Relaxed structures: P42/mnm IrO2(101) on P63/mmc Ru(10-10)

1 cell of IrO2(101) on 2 of Ru(10-10), with [010] along [0001]; the film is strained by −1.4% and −4.5% in the plane and +2.5% along its normal. The learned potential PET-MAD placed the film on the substrate, for up to three pairs of terminations. DFT then relaxed up to 6 Å on each side of the interface, with the rest of the substrate held and the rest of the film rigid, and the same atoms of each slab alone.

The interface (10 Ir, 20 O and 20 Ru atoms), relaxed in r2SCAN+rVV10:
50
Lattice="0 4.2669 0 -5.3983 0 0 0 0 38.4" pbc="T T F"
Ru -5.397 3.196 7.391
Ru -2.698 3.196 7.391
Ru -4.047 1.063 8.053
Ru -1.348 1.063 8.053
Ru -4.05 3.199 9.577
Ru -1.35 3.199 9.577
Ru -2.699 1.065 10.346
Ru 0 1.065 10.346
Ru -2.7 3.2 11.931
Ru -0.001 3.2 11.931
Ru -4.051 1.066 12.691
Ru -1.352 1.066 12.691
Ru -4.055 3.183 14.281
Ru -1.356 3.216 14.281
Ru -5.392 1.06 15.015
Ru -2.693 1.073 15.015
Ru -2.755 3.187 16.554
Ru -0.056 3.212 16.554
Ru -4.06 0.968 17.317
Ru -1.361 1.164 17.317
O -0.544 2.835 18.563
O -3.243 3.565 18.563
Ir -1.605 0.02 19.475
Ir -4.304 2.114 19.475
O -0.015 0.794 20.379
O -2.715 1.339 20.379
O -4.106 2.984 21.394
O -1.407 3.417 21.394
Ir -2.555 2.139 22.207
Ir -5.254 4.262 22.207
O -3.708 0.844 23.072
O -1.009 1.291 23.072
O -2.384 2.966 24.005
O -5.083 3.435 24.006
Ir -3.523 0.001 24.865
Ir -0.824 2.133 24.864
O -1.962 0.844 25.72
O -4.656 1.286 25.722
O -0.619 2.975 26.653
O -3.317 3.423 26.654
Ir -4.457 2.151 27.527
Ir -1.757 4.247 27.528
O -0.188 0.823 28.342
O -2.887 1.308 28.343
O -4.229 2.996 29.323
O -1.529 3.401 29.323
Ir -5.362 0.112 30.167
Ir -2.662 2.018 30.167
O -3.856 0.839 31.04
O -1.156 1.3 31.04

The strained slab of P42/mnm IrO2(101) alone (10 Ir and 20 O atoms), relaxed in r2SCAN+rVV10:
30
Lattice="0 4.2669 0 -5.3983 0 0 0 0 25.6" pbc="T T F"
O -0.43 2.976 6.671
O -3.128 3.427 6.671
Ir -4.333 2.226 7.501
Ir -1.633 4.179 7.501
O -0.057 0.855 8.333
O -2.756 1.282 8.333
O -4.1 2.968 9.306
O -1.401 3.437 9.306
Ir -5.244 0.022 10.133
Ir -2.545 2.115 10.133
O -3.69 0.842 11.016
O -0.99 1.296 11.015
O -2.365 2.972 11.936
O -5.065 3.433 11.937
Ir -3.508 0.002 12.801
Ir -0.808 2.135 12.801
O -1.947 0.845 13.656
O -4.641 1.288 13.659
O -0.604 2.977 14.589
O -3.302 3.425 14.59
Ir -4.441 2.153 15.464
Ir -1.742 4.249 15.464
O -0.173 0.825 16.279
O -2.871 1.309 16.279
O -4.213 2.998 17.259
O -1.514 3.403 17.26
Ir -5.347 0.114 18.103
Ir -2.647 2.019 18.104
O -3.841 0.841 18.976
O -1.141 1.302 18.977
